Relaxed structures from a DFT study of N on P's site in free-standing monolayer phosphorene

They can include metastable forms and reference structures, such as a clean host or a free molecule. Learned potentials proposed many of the starting structures, and made any amorphous part.

A slab (NP143, charge +2), relaxed in r2SCAN+rVV10:
144
Lattice="19.7268 0 0 0 27.5215 0 0 0 18" pbc="T T F"
P 1.766 2.881 7.621
P 3.448 26.998 7.814
P 18.101 2.615 7.873
P 4.966 2.821 7.852
P 8.248 2.764 7.938
P 19.7 4.158 7.875
P 3.371 4.353 7.891
P 6.613 27.037 7.938
P 11.521 2.729 7.98
P 14.793 2.686 8.014
P 16.483 4.096 8.018
P 9.899 4.215 7.997
P 13.175 4.184 8.013
P 6.629 4.253 7.96
P 5.032 25.509 7.957
P 1.631 25.775 8.029
P 16.23 27.012 8.038
P 9.864 27.052 8.043
P 0.569 0.207 8.097
P 1.653 7.301 8.051
P 4.954 7.328 8.073
P 8.241 7.327 8.078
P 11.529 7.31 8.089
P 14.825 7.28 8.092
P 18.097 7.278 8.07
P 16.46 8.749 8.112
P 0.002 8.756 8.094
P 3.294 8.774 8.093
P 6.596 8.79 8.104
P 9.891 8.782 8.106
P 13.187 8.752 8.116
P 1.643 11.881 8.125
P 4.931 11.883 8.129
P 8.224 11.889 8.136
P 11.516 11.887 8.135
P 14.804 11.881 8.134
P 18.086 11.879 8.128
P 0 13.349 8.132
P 3.286 13.349 8.133
P 6.575 13.349 8.138
P 9.87 13.35 8.14
P 13.161 13.349 8.14
P 16.445 13.349 8.136
P 1.629 16.484 8.147
P 18.076 16.484 8.149
P 3.252 22.565 8.136
P 14.684 25.477 8.102
P 8.243 25.586 8.078
P 11.475 25.58 8.133
P 13.115 27.017 8.072
P 4.912 16.482 8.15
P 8.201 16.479 8.156
P 11.5 16.478 8.155
P 14.792 16.481 8.152
P 6.556 17.944 8.162
P 9.849 17.936 8.171
P 13.144 17.943 8.162
P 3.27 17.952 8.153
P 16.433 17.951 8.158
P 19.715 17.955 8.153
P 8.192 21.028 8.171
P 11.479 21.022 8.175
P 1.597 21.116 8.157
P 4.886 21.081 8.16
P 14.785 21.065 8.166
P 18.072 21.096 8.171
P 6.562 22.503 8.151
P 9.838 22.487 8.163
P 13.111 22.493 8.176
P 16.421 22.552 8.176
P 19.686 22.598 8.169
P 18.1 25.952 8.413
N 18.886 27.38 9.051
P 1.582 1.663 9.503
P 3.353 0.425 9.825
P 18.225 1.31 9.818
P 4.927 1.943 9.928
P 6.55 0.467 9.992
P 8.2 1.91 10.02
P 0.035 4.869 10.009
P 3.314 4.96 10.044
P 16.26 0.34 10.09
P 9.835 0.45 10.096
P 13.121 0.437 10.137
P 11.486 1.896 10.073
P 14.752 1.925 10.121
P 16.481 4.901 10.121
P 6.597 4.992 10.088
P 9.883 4.984 10.112
P 13.169 4.964 10.122
P 1.639 6.387 10.105
P 4.947 6.449 10.144
P 18.132 6.357 10.129
P 4.934 24.875 10.111
P 11.534 6.44 10.162
P 14.845 6.39 10.162
P 8.242 6.452 10.15
P 0.008 9.561 10.198
P 3.29 9.568 10.199
P 6.586 9.584 10.209
P 9.878 9.584 10.21
P 13.171 9.573 10.214
P 16.455 9.564 10.212
P 1.645 11.035 10.211
P 4.932 11.04 10.215
P 8.231 11.049 10.222
P 11.527 11.041 10.22
P 14.815 11.037 10.221
P 18.096 11.033 10.214
P 3.278 14.17 10.228
P 6.564 14.171 10.233
P 9.86 14.174 10.234
P 13.154 14.173 10.234
P 16.441 14.172 10.231
P 19.723 14.171 10.228
P 1.636 15.64 10.235
P 4.919 15.637 10.238
P 8.21 15.633 10.242
P 11.507 15.635 10.243
P 14.797 15.639 10.24
P 18.082 15.641 10.237
P 3.254 18.787 10.243
P 19.714 18.788 10.245
P 1.62 20.266 10.244
P 9.82 23.337 10.25
P 6.542 23.372 10.226
P 3.237 23.474 10.197
P 19.724 23.469 10.244
P 8.197 24.822 10.199
P 11.467 24.793 10.244
P 14.738 24.784 10.238
P 1.613 24.981 10.157
P 9.84 18.744 10.27
P 6.536 18.77 10.255
P 13.146 18.76 10.258
P 16.434 18.773 10.253
P 4.899 20.248 10.252
P 8.197 20.215 10.268
P 11.486 20.208 10.27
P 14.786 20.233 10.258
P 18.069 20.252 10.257
P 13.1 23.313 10.27
P 16.403 23.34 10.282
P 18.004 24.851 10.379

A slab (NP143, charge +2), relaxed in r2SCAN+rVV10:
144
Lattice="19.7268 0 0 0 27.5215 0 0 0 18" pbc="T T F"
P 1.633 2.74 7.774
P 18.096 2.739 7.775
P 0.001 4.222 7.815
P 4.911 2.69 7.927
P 14.818 2.69 7.927
P 3.288 4.175 7.905
P 16.441 4.174 7.905
P 1.649 7.322 7.94
P 18.08 7.322 7.941
P 3.286 27.074 7.876
P 16.443 27.074 7.876
P 0.001 27.218 7.935
P 8.214 2.677 7.971
P 11.515 2.677 7.971
P 6.571 4.146 7.953
P 9.864 4.14 7.969
P 13.158 4.145 7.953
P 4.93 7.299 7.97
P 8.22 7.286 7.985
P 11.509 7.286 7.985
P 14.799 7.299 7.971
P 0.001 8.785 7.979
P 3.298 8.78 7.986
P 6.58 8.756 8.003
P 9.864 8.752 8.005
P 13.149 8.756 8.003
P 16.431 8.78 7.987
P 4.936 25.609 7.954
P 14.793 25.609 7.954
P 1.579 25.687 7.991
P 8.219 25.657 8.006
P 11.51 25.657 8.006
P 18.149 25.687 7.991
P 6.558 27.106 7.967
P 9.864 27.123 7.998
P 13.17 27.106 7.967
P 1.646 11.906 8.063
P 4.935 11.903 8.066
P 8.221 11.899 8.066
P 11.508 11.899 8.066
P 14.794 11.903 8.066
P 18.083 11.906 8.063
P 0.001 13.371 8.095
P 3.291 13.369 8.096
P 6.579 13.367 8.097
P 9.864 13.365 8.096
P 13.15 13.367 8.096
P 16.438 13.369 8.096
P 1.645 16.481 8.14
P 4.933 16.482 8.138
P 8.22 16.486 8.137
P 11.509 16.485 8.137
P 14.796 16.482 8.137
P 18.084 16.481 8.14
P 0.001 17.945 8.14
P 3.289 17.946 8.139
P 6.575 17.949 8.138
P 9.864 17.949 8.139
P 13.154 17.949 8.138
P 16.44 17.946 8.138
P 1.641 21.053 8.098
P 4.927 21.063 8.101
P 8.22 21.059 8.102
P 11.509 21.058 8.102
P 14.802 21.063 8.1
P 18.088 21.053 8.098
P 0.001 22.523 8.068
P 3.278 22.524 8.061
P 6.576 22.523 8.068
P 9.864 22.525 8.069
P 13.153 22.523 8.068
P 16.45 22.524 8.06
N 0 0.73 9.418
P 1.395 1.752 9.799
P 18.334 1.751 9.799
P 3.171 0.381 9.932
P 16.557 0.381 9.932
P 0.001 4.972 9.948
P 4.824 1.88 10.023
P 14.905 1.88 10.023
P 3.265 4.968 10.013
P 6.563 4.967 10.046
P 13.166 4.967 10.046
P 16.464 4.967 10.013
P 1.633 6.442 10.011
P 4.915 6.429 10.048
P 14.814 6.429 10.048
P 18.096 6.442 10.011
P 6.507 0.418 10.058
P 9.864 0.418 10.089
P 13.221 0.418 10.058
P 8.186 1.875 10.071
P 11.543 1.875 10.071
P 9.864 4.965 10.06
P 8.214 6.429 10.066
P 11.515 6.429 10.066
P 0.001 9.56 10.094
P 3.289 9.56 10.098
P 6.576 9.556 10.108
P 9.864 9.555 10.109
P 13.153 9.556 10.108
P 16.44 9.56 10.099
P 1.645 11.026 10.133
P 4.934 11.024 10.137
P 8.221 11.021 10.138
P 11.508 11.021 10.138
P 14.795 11.024 10.137
P 18.084 11.026 10.133
P 0.001 23.406 10.137
P 3.269 23.417 10.126
P 6.566 23.403 10.138
P 9.864 23.4 10.143
P 13.162 23.403 10.138
P 16.46 23.417 10.126
P 1.627 24.889 10.102
P 4.92 24.87 10.078
P 8.216 24.864 10.112
P 11.513 24.864 10.112
P 14.808 24.869 10.078
P 18.102 24.889 10.102
P 0.001 14.166 10.202
P 3.29 14.166 10.202
P 6.578 14.167 10.201
P 9.864 14.168 10.2
P 13.151 14.167 10.201
P 16.439 14.166 10.202
P 1.645 15.633 10.224
P 4.934 15.634 10.222
P 8.221 15.635 10.221
P 11.508 15.635 10.22
P 14.795 15.634 10.222
P 18.083 15.633 10.224
P 0.001 18.793 10.225
P 3.289 18.793 10.225
P 6.574 18.798 10.224
P 9.864 18.795 10.226
P 13.155 18.798 10.223
P 16.44 18.793 10.224
P 1.645 20.261 10.203
P 4.929 20.265 10.205
P 8.22 20.263 10.206
P 11.509 20.263 10.206
P 14.8 20.265 10.204
P 18.084 20.261 10.203

A slab (NP143, charge +2, net moment 2 μB), relaxed in r2SCAN+rVV10:
144
Lattice="19.7268 0 0 0 27.5215 0 0 0 18" pbc="T T F"
P 1.633 2.735 7.849
P 18.094 2.733 7.845
P 0 4.217 7.886
P 3.285 27.087 7.919
P 16.442 27.088 7.918
P 4.912 2.687 8.004
P 14.817 2.687 8.002
P 6.572 4.138 8.032
P 13.155 4.137 8.031
P 3.288 4.166 7.979
P 16.44 4.167 7.978
P 1.648 7.294 7.975
P 4.931 7.274 8.009
P 8.221 7.258 8.026
P 11.507 7.259 8.025
P 14.798 7.275 8.007
P 18.08 7.293 7.974
P 6.581 8.729 8.011
P 9.863 8.728 8.015
P 13.147 8.728 8.011
P 0 8.759 7.98
P 3.298 8.75 7.99
P 16.431 8.752 7.99
P 1.645 11.877 7.983
P 4.935 11.877 7.99
P 8.222 11.87 7.994
P 11.506 11.871 7.994
P 14.793 11.877 7.991
P 18.083 11.876 7.983
P 0 13.346 7.982
P 3.291 13.341 7.985
P 6.58 13.339 7.989
P 9.864 13.34 7.99
P 13.148 13.338 7.99
P 16.437 13.342 7.985
P 1.644 16.475 7.986
P 4.934 16.48 7.988
P 8.221 16.479 7.99
P 11.507 16.48 7.99
P 14.795 16.48 7.988
P 18.083 16.474 7.986
P 0 17.944 7.988
P 3.288 17.941 7.989
P 6.577 17.946 7.991
P 9.864 17.949 7.994
P 13.152 17.944 7.992
P 16.44 17.942 7.989
P 1.64 21.074 7.993
P 4.928 21.087 8
P 8.221 21.077 8.004
P 11.507 21.078 8.004
P 14.801 21.088 8
P 18.087 21.073 7.993
P 0 22.547 8.001
P 3.278 22.545 7.997
P 6.577 22.544 8.007
P 9.863 22.549 8.01
P 13.151 22.544 8.008
P 16.45 22.547 7.998
P 4.938 25.627 7.974
P 14.791 25.627 7.975
P 1.578 25.701 8.005
P 8.22 25.671 8.03
P 11.508 25.671 8.03
P 18.149 25.7 8.007
P 6.56 27.121 8.017
P 13.168 27.119 8.017
P 0 27.234 7.975
P 8.214 2.669 8.054
P 11.513 2.67 8.053
P 9.863 4.135 8.05
P 9.864 27.139 8.051
N 0.001 0.718 9.471
P 1.392 1.737 9.866
P 18.335 1.739 9.863
P 3.171 0.367 9.988
P 16.557 0.367 9.987
P 0 4.976 10.014
P 6.506 0.404 10.12
P 13.222 0.406 10.119
P 4.821 1.864 10.094
P 8.185 1.863 10.149
P 11.542 1.862 10.149
P 14.907 1.865 10.092
P 3.263 4.977 10.081
P 6.563 4.976 10.119
P 9.864 4.972 10.135
P 13.165 4.977 10.117
P 16.465 4.975 10.08
P 4.915 6.437 10.1
P 8.214 6.44 10.121
P 11.514 6.439 10.12
P 14.814 6.436 10.099
P 1.631 6.451 10.06
P 18.096 6.453 10.06
P 0 9.58 10.075
P 3.287 9.584 10.081
P 6.576 9.58 10.095
P 9.863 9.576 10.099
P 13.153 9.581 10.095
P 16.442 9.583 10.081
P 1.643 11.05 10.075
P 4.933 11.045 10.083
P 8.221 11.046 10.088
P 11.507 11.044 10.088
P 14.796 11.045 10.083
P 18.085 11.051 10.076
P 0 14.172 10.074
P 3.288 14.177 10.074
P 6.578 14.177 10.078
P 9.864 14.175 10.079
P 13.15 14.178 10.078
P 16.44 14.176 10.075
P 1.644 15.641 10.076
P 4.933 15.639 10.077
P 8.221 15.645 10.079
P 11.507 15.644 10.079
P 14.796 15.64 10.077
P 18.084 15.642 10.077
P 0 18.769 10.08
P 3.287 18.773 10.08
P 6.574 18.777 10.083
P 9.864 18.771 10.088
P 13.155 18.778 10.083
P 16.442 18.773 10.08
P 1.643 20.238 10.081
P 4.928 20.239 10.086
P 8.22 20.241 10.091
P 11.508 20.24 10.091
P 14.801 20.239 10.086
P 18.085 20.239 10.081
P 0 23.371 10.093
P 3.267 23.387 10.085
P 6.566 23.369 10.1
P 9.863 23.365 10.107
P 13.162 23.37 10.1
P 16.461 23.386 10.087
P 4.921 24.836 10.078
P 8.216 24.833 10.116
P 11.512 24.832 10.115
P 14.807 24.836 10.079
P 1.625 24.858 10.096
P 18.102 24.859 10.098
P 9.864 0.401 10.155

A slab (NP143, charge +1, net moment 1 μB), relaxed in r2SCAN+rVV10:
144
Lattice="19.7268 0 0 0 27.5215 0 0 0 18" pbc="T T F"
P 1.634 2.73 7.848
P 18.093 2.73 7.846
P 0.001 4.212 7.881
P 1.649 7.283 7.949
P 18.079 7.284 7.949
P 0.001 8.747 7.941
P 1.646 11.868 7.914
P 4.935 11.865 7.922
P 8.221 11.862 7.926
P 11.507 11.862 7.926
P 14.793 11.865 7.922
P 18.082 11.868 7.914
P 0 13.336 7.902
P 3.292 13.335 7.905
P 6.579 13.333 7.91
P 9.864 13.331 7.912
P 13.149 13.333 7.91
P 16.436 13.335 7.905
P 1.645 16.478 7.897
P 4.934 16.479 7.9
P 8.22 16.482 7.903
P 11.508 16.482 7.903
P 14.794 16.479 7.9
P 18.083 16.478 7.897
P 0.001 17.946 7.904
P 3.289 17.947 7.905
P 16.439 17.947 7.905
P 6.576 17.951 7.909
P 9.864 17.951 7.912
P 13.152 17.951 7.909
P 1.641 21.084 7.934
P 4.927 21.093 7.94
P 8.22 21.087 7.946
P 11.507 21.087 7.945
P 14.801 21.093 7.94
P 18.087 21.084 7.934
P 3.287 27.096 7.913
P 16.442 27.097 7.914
P 4.912 2.681 8.007
P 14.817 2.681 8.007
P 6.572 4.136 8.03
P 9.864 4.13 8.049
P 13.156 4.136 8.03
P 3.289 4.165 7.975
P 16.438 4.165 7.977
P 8.22 7.249 8.001
P 11.508 7.249 8.001
P 4.93 7.261 7.983
P 14.797 7.261 7.982
P 3.298 8.743 7.951
P 6.58 8.721 7.972
P 9.864 8.717 7.977
P 13.148 8.721 7.972
P 16.429 8.743 7.95
P 0.001 22.556 7.958
P 3.279 22.558 7.953
P 6.577 22.555 7.963
P 9.864 22.557 7.967
P 13.151 22.555 7.963
P 16.449 22.558 7.953
P 4.938 25.631 7.959
P 14.79 25.631 7.959
P 1.58 25.707 7.992
P 8.219 25.678 8.016
P 11.509 25.678 8.016
P 18.148 25.708 7.993
P 6.559 27.128 8.014
P 9.864 27.145 8.048
P 13.169 27.128 8.014
P 0.001 27.239 7.971
P 8.214 2.667 8.057
P 11.514 2.667 8.057
N 0.001 0.717 9.471
P 1.394 1.736 9.865
P 18.335 1.737 9.863
P 3.172 0.361 9.985
P 16.557 0.362 9.986
P 0 4.983 10.004
P 1.632 6.459 10.04
P 18.096 6.459 10.04
P 0.001 9.591 10.026
P 3.287 9.592 10.032
P 6.574 9.588 10.046
P 9.864 9.587 10.05
P 13.153 9.588 10.046
P 16.441 9.592 10.032
P 1.644 11.06 10.012
P 4.932 11.058 10.021
P 8.22 11.055 10.026
P 11.508 11.055 10.026
P 14.795 11.058 10.021
P 18.084 11.06 10.012
P 0.001 14.177 9.987
P 3.289 14.177 9.989
P 6.577 14.178 9.993
P 9.864 14.179 9.994
P 13.151 14.178 9.993
P 16.439 14.177 9.989
P 1.644 15.644 9.985
P 4.932 15.645 9.988
P 8.22 15.646 9.991
P 11.508 15.646 9.991
P 14.795 15.645 9.988
P 18.083 15.644 9.985
P 0.001 18.762 9.999
P 3.287 18.763 10.001
P 6.573 18.767 10.004
P 9.864 18.764 10.009
P 13.155 18.767 10.004
P 16.441 18.763 10.001
P 1.644 20.23 10.013
P 4.928 20.234 10.018
P 8.219 20.231 10.023
P 11.509 20.231 10.023
P 14.8 20.234 10.018
P 18.084 20.23 10.013
P 3.268 23.372 10.049
P 16.459 23.372 10.049
P 6.506 0.4 10.119
P 13.222 0.4 10.119
P 4.821 1.865 10.096
P 14.907 1.865 10.096
P 3.264 4.981 10.072
P 6.562 4.983 10.111
P 9.864 4.982 10.127
P 13.166 4.983 10.111
P 16.464 4.982 10.073
P 4.914 6.448 10.081
P 8.213 6.449 10.102
P 11.515 6.449 10.102
P 14.814 6.448 10.081
P 0.001 23.362 10.056
P 6.565 23.356 10.063
P 9.864 23.354 10.069
P 13.163 23.356 10.063
P 1.627 24.847 10.074
P 4.92 24.828 10.055
P 8.215 24.821 10.093
P 11.513 24.821 10.092
P 14.808 24.828 10.055
P 18.101 24.847 10.074
P 9.864 0.4 10.154
P 8.184 1.86 10.151
P 11.543 1.86 10.151

A slab (NP143), relaxed in r2SCAN+rVV10:
144
Lattice="19.7268 0 0 0 27.5215 0 0 0 18" pbc="T T F"
P 1.633 2.73 7.8
P 18.094 2.73 7.799
P 0.001 4.217 7.841
P 3.287 4.17 7.934
P 16.441 4.17 7.934
P 3.287 27.071 7.898
P 16.441 27.071 7.899
P 4.911 2.685 7.956
P 8.214 2.671 8.005
P 11.514 2.671 8.005
P 14.817 2.685 7.956
P 6.572 4.143 7.985
P 9.864 4.138 8.005
P 13.156 4.143 7.985
P 1.649 7.313 7.966
P 4.93 7.289 8.001
P 8.22 7.277 8.019
P 11.508 7.277 8.019
P 14.799 7.289 8.001
P 18.079 7.313 7.966
P 9.864 8.747 8.037
P 0.001 8.78 8.003
P 3.298 8.775 8.012
P 6.579 8.751 8.032
P 13.149 8.751 8.032
P 16.43 8.775 8.012
P 4.938 25.603 7.982
P 14.79 25.603 7.982
P 1.578 25.683 8.015
P 8.219 25.652 8.037
P 11.509 25.652 8.036
P 18.15 25.683 8.015
P 6.558 27.105 7.999
P 9.864 27.121 8.032
P 13.17 27.105 7.999
P 0.001 27.218 7.954
P 1.646 11.892 8.065
P 4.935 11.889 8.072
P 8.221 11.885 8.077
P 11.507 11.885 8.077
P 14.793 11.889 8.072
P 18.082 11.892 8.065
P 0.001 13.361 8.086
P 3.292 13.359 8.088
P 6.579 13.357 8.093
P 9.864 13.354 8.095
P 13.149 13.357 8.093
P 16.436 13.359 8.089
P 1.645 16.474 8.11
P 4.934 16.475 8.111
P 8.22 16.478 8.114
P 11.508 16.478 8.115
P 14.794 16.475 8.112
P 18.083 16.474 8.11
P 0.001 17.942 8.11
P 3.289 17.943 8.11
P 6.576 17.946 8.113
P 9.864 17.946 8.116
P 13.152 17.946 8.113
P 16.439 17.943 8.11
P 1.641 21.058 8.084
P 4.926 21.068 8.09
P 8.22 21.06 8.094
P 11.508 21.06 8.094
P 14.802 21.068 8.09
P 18.087 21.058 8.084
P 0.001 22.53 8.07
P 3.278 22.534 8.066
P 6.577 22.53 8.074
P 9.864 22.531 8.076
P 13.151 22.53 8.074
P 16.45 22.534 8.066
N 0.001 0.718 9.434
P 1.393 1.744 9.818
P 18.335 1.744 9.818
P 3.174 0.372 9.955
P 16.554 0.373 9.955
P 4.822 1.878 10.046
P 14.906 1.878 10.046
P 0.001 4.963 9.971
P 3.262 4.959 10.038
P 16.466 4.959 10.039
P 1.631 6.439 10.034
P 18.097 6.439 10.034
P 6.506 0.414 10.087
P 9.864 0.413 10.12
P 13.222 0.414 10.087
P 8.185 1.873 10.101
P 11.543 1.874 10.101
P 6.561 4.961 10.076
P 9.864 4.96 10.093
P 13.167 4.961 10.076
P 4.913 6.425 10.076
P 8.213 6.427 10.097
P 11.515 6.427 10.097
P 14.815 6.426 10.076
P 0.001 9.56 10.11
P 3.287 9.56 10.116
P 6.574 9.556 10.13
P 9.864 9.555 10.134
P 13.154 9.556 10.13
P 16.441 9.56 10.116
P 1.644 11.031 10.139
P 4.932 11.029 10.147
P 14.796 11.029 10.147
P 18.084 11.031 10.139
P 0.001 23.394 10.143
P 3.268 23.404 10.136
P 6.565 23.386 10.148
P 13.163 23.386 10.148
P 16.46 23.404 10.136
P 1.625 24.881 10.118
P 4.921 24.86 10.099
P 8.215 24.853 10.135
P 11.513 24.853 10.135
P 14.807 24.86 10.099
P 18.103 24.881 10.118
P 8.22 11.025 10.152
P 11.508 11.025 10.152
P 0.001 14.166 10.183
P 3.289 14.167 10.185
P 6.577 14.167 10.188
P 9.864 14.169 10.189
P 13.151 14.168 10.188
P 16.439 14.167 10.185
P 1.645 15.637 10.194
P 4.933 15.638 10.196
P 8.22 15.639 10.198
P 11.508 15.639 10.199
P 14.796 15.638 10.196
P 18.084 15.637 10.194
P 0.001 18.78 10.193
P 3.287 18.78 10.194
P 6.573 18.785 10.196
P 9.864 18.781 10.201
P 13.155 18.785 10.196
P 16.441 18.78 10.194
P 1.644 20.251 10.18
P 4.928 20.255 10.185
P 8.22 20.253 10.189
P 11.509 20.253 10.189
P 14.8 20.255 10.186
P 18.084 20.251 10.18
P 9.864 23.385 10.153

A slab (NP143), relaxed in HSE06:
144
Lattice="19.7035 0 0 0 27.4992 0 0 0 18" pbc="T T F"
P 18.072 2.734 7.849
P 1.632 2.733 7.85
P 0 4.218 7.894
P 3.281 27.066 7.927
P 16.422 27.065 7.925
P 4.905 2.684 8.012
P 14.799 2.685 8.012
P 6.564 4.139 8.042
P 13.14 4.14 8.042
P 3.285 4.17 7.989
P 16.418 4.171 7.988
P 1.646 7.29 7.995
P 4.924 7.268 8.028
P 8.21 7.256 8.046
P 11.494 7.256 8.046
P 14.78 7.268 8.027
P 18.058 7.29 7.995
P 6.572 8.729 8.034
P 9.852 8.724 8.039
P 13.132 8.729 8.035
P 0 8.756 8.005
P 3.294 8.751 8.014
P 16.41 8.751 8.014
P 1.643 11.865 8.007
P 4.929 11.862 8.014
P 8.211 11.859 8.019
P 11.493 11.859 8.019
P 14.775 11.862 8.014
P 18.061 11.865 8.007
P 0 13.334 8.003
P 3.287 13.332 8.006
P 6.571 13.33 8.01
P 9.852 13.329 8.012
P 13.133 13.33 8.011
P 16.417 13.332 8.006
P 1.643 16.46 8
P 4.927 16.462 8.002
P 8.21 16.464 8.005
P 11.494 16.464 8.005
P 14.776 16.461 8.002
P 18.061 16.46 8
P 0 17.929 8
P 3.285 17.93 8.001
P 6.568 17.933 8.004
P 9.852 17.933 8.007
P 13.136 17.933 8.004
P 16.419 17.93 8.001
P 1.639 21.058 8.003
P 4.921 21.067 8.009
P 8.21 21.061 8.014
P 11.493 21.061 8.014
P 14.782 21.067 8.009
P 18.065 21.058 8.003
P 0 22.531 8.014
P 3.275 22.533 8.009
P 6.569 22.531 8.018
P 9.852 22.532 8.021
P 13.135 22.53 8.018
P 16.429 22.532 8.009
P 4.932 25.601 7.987
P 8.208 25.65 8.042
P 11.496 25.65 8.042
P 14.771 25.6 7.986
P 1.574 25.679 8.022
P 18.129 25.679 8.02
P 6.549 27.102 8.03
P 13.155 27.101 8.029
P 0 27.217 7.984
P 8.204 2.668 8.063
P 11.5 2.668 8.063
P 9.852 4.133 8.062
P 9.852 27.118 8.063
N -0.001 0.722 9.453
P 18.316 1.737 9.85
P 1.386 1.737 9.85
P 3.166 0.365 9.983
P 16.538 0.365 9.982
P 0 4.966 10.009
P 6.496 0.404 10.117
P 13.208 0.404 10.116
P 4.814 1.869 10.086
P 8.175 1.863 10.144
P 11.53 1.863 10.144
P 14.89 1.869 10.086
P 3.26 4.967 10.078
P 6.554 4.967 10.116
P 9.852 4.967 10.133
P 13.15 4.968 10.116
P 16.444 4.967 10.077
P 1.628 6.444 10.062
P 4.908 6.434 10.102
P 8.203 6.434 10.123
P 11.501 6.434 10.123
P 14.796 6.434 10.102
P 18.076 6.444 10.062
P 0 9.574 10.085
P 3.283 9.574 10.091
P 6.567 9.571 10.104
P 9.852 9.57 10.108
P 13.137 9.571 10.104
P 16.421 9.574 10.091
P 1.641 11.044 10.085
P 4.926 11.042 10.093
P 8.21 11.039 10.098
P 11.494 11.039 10.098
P 14.778 11.042 10.093
P 18.063 11.044 10.085
P 0 14.165 10.077
P 3.285 14.166 10.079
P 6.568 14.166 10.083
P 9.852 14.167 10.084
P 13.135 14.166 10.083
P 16.419 14.166 10.079
P 1.642 15.634 10.076
P 4.926 15.635 10.078
P 8.21 15.636 10.081
P 11.494 15.636 10.081
P 14.778 15.635 10.078
P 18.062 15.634 10.076
P 0 18.756 10.075
P 3.283 18.757 10.077
P 6.565 18.761 10.079
P 9.852 18.757 10.084
P 13.139 18.761 10.079
P 16.421 18.756 10.077
P 1.642 20.225 10.076
P 4.922 20.229 10.081
P 8.209 20.227 10.086
P 11.494 20.227 10.086
P 14.782 20.229 10.081
P 18.062 20.225 10.076
P 6.558 23.347 10.097
P 9.852 23.346 10.102
P 13.146 23.346 10.097
P 0 23.352 10.092
P 3.265 23.362 10.084
P 16.439 23.362 10.083
P 1.625 24.837 10.096
P 4.915 24.819 10.077
P 8.205 24.813 10.112
P 11.499 24.813 10.112
P 14.789 24.819 10.076
P 18.079 24.837 10.095
P 9.852 0.402 10.151

A slab (NP143, charge -1, net moment 1 μB), relaxed in r2SCAN+rVV10:
144
Lattice="19.7268 0 0 0 27.5215 0 0 0 18" pbc="T T F"
P 1.633 2.734 7.852
P 18.094 2.734 7.851
P 0 4.217 7.892
P 1.646 11.868 7.945
P 18.082 11.868 7.945
P 0 13.337 7.929
P 3.292 13.336 7.931
P 6.58 13.334 7.935
P 9.864 13.332 7.937
P 13.148 13.334 7.935
P 16.436 13.336 7.931
P 1.645 16.475 7.908
P 4.934 16.476 7.909
P 8.221 16.478 7.911
P 11.507 16.478 7.911
P 14.794 16.476 7.909
P 18.082 16.475 7.908
P 0 17.944 7.908
P 3.289 17.945 7.908
P 6.576 17.948 7.909
P 9.864 17.949 7.913
P 13.151 17.948 7.909
P 16.439 17.945 7.908
P 1.641 21.085 7.927
P 4.926 21.096 7.931
P 8.221 21.086 7.934
P 11.506 21.086 7.934
P 14.801 21.095 7.931
P 18.086 21.085 7.927
P 3.278 22.562 7.944
P 16.45 22.562 7.944
P 4.939 25.632 7.948
P 14.789 25.632 7.947
P 3.287 27.099 7.904
P 16.441 27.099 7.904
P 4.912 2.69 8.006
P 14.816 2.69 8.006
P 6.572 4.144 8.035
P 13.155 4.144 8.034
P 3.288 4.171 7.981
P 16.439 4.171 7.981
P 1.648 7.29 7.974
P 4.931 7.268 8.005
P 8.22 7.256 8.022
P 11.507 7.256 8.022
P 14.797 7.268 8.005
P 18.079 7.29 7.974
P 6.581 8.728 8
P 9.864 8.724 8.004
P 13.147 8.728 8
P 0 8.755 7.972
P 3.298 8.75 7.98
P 16.429 8.75 7.98
P 4.935 11.866 7.951
P 8.221 11.862 7.955
P 11.506 11.862 7.955
P 14.792 11.866 7.951
P 0 22.557 7.951
P 6.578 22.556 7.951
P 9.864 22.559 7.952
P 13.15 22.556 7.951
P 1.577 25.711 7.984
P 8.22 25.679 8.002
P 11.508 25.679 8.002
P 18.151 25.711 7.984
P 6.559 27.13 8
P 9.864 27.148 8.033
P 13.168 27.13 7.999
P 0 27.245 7.962
P 8.215 2.675 8.052
P 11.513 2.675 8.052
P 9.864 4.14 8.052
N 0 0.713 9.469
P 1.395 1.733 9.866
P 18.332 1.733 9.866
P 3.175 0.357 9.981
P 16.552 0.357 9.981
P 0 4.979 10.021
P 1.644 11.063 10.049
P 18.083 11.063 10.049
P 0 14.185 10.015
P 3.29 14.186 10.017
P 6.577 14.186 10.02
P 9.864 14.188 10.022
P 13.151 14.186 10.02
P 16.438 14.186 10.017
P 1.645 15.653 10.005
P 4.933 15.654 10.007
P 8.22 15.655 10.01
P 11.508 15.655 10.01
P 14.794 15.654 10.007
P 18.083 15.653 10.005
P 0 18.769 10.004
P 3.288 18.768 10.005
P 6.573 18.773 10.006
P 9.864 18.769 10.012
P 13.155 18.773 10.006
P 16.439 18.768 10.005
P 1.645 20.236 10.012
P 4.928 20.241 10.016
P 8.219 20.238 10.021
P 11.508 20.238 10.021
P 14.8 20.241 10.016
P 18.083 20.236 10.012
P 3.27 23.374 10.045
P 16.457 23.374 10.045
P 4.922 24.831 10.049
P 14.805 24.831 10.049
P 6.507 0.4 10.113
P 9.864 0.398 10.145
P 13.221 0.4 10.112
P 4.822 1.864 10.096
P 8.186 1.86 10.149
P 11.542 1.86 10.149
P 14.906 1.865 10.095
P 3.264 4.976 10.086
P 6.562 4.978 10.126
P 9.864 4.978 10.141
P 13.165 4.978 10.125
P 16.463 4.976 10.086
P 4.914 6.444 10.105
P 8.213 6.445 10.125
P 11.514 6.446 10.125
P 14.814 6.444 10.105
P 1.633 6.456 10.065
P 18.095 6.456 10.065
P 0 9.593 10.062
P 3.288 9.593 10.068
P 6.575 9.59 10.081
P 9.864 9.589 10.085
P 13.153 9.59 10.081
P 16.439 9.593 10.068
P 4.933 11.062 10.057
P 8.22 11.058 10.062
P 11.508 11.058 10.062
P 14.794 11.062 10.057
P 0 23.366 10.053
P 6.566 23.358 10.057
P 9.864 23.355 10.061
P 13.162 23.358 10.056
P 1.628 24.85 10.07
P 8.216 24.823 10.085
P 11.512 24.823 10.085
P 18.1 24.85 10.07
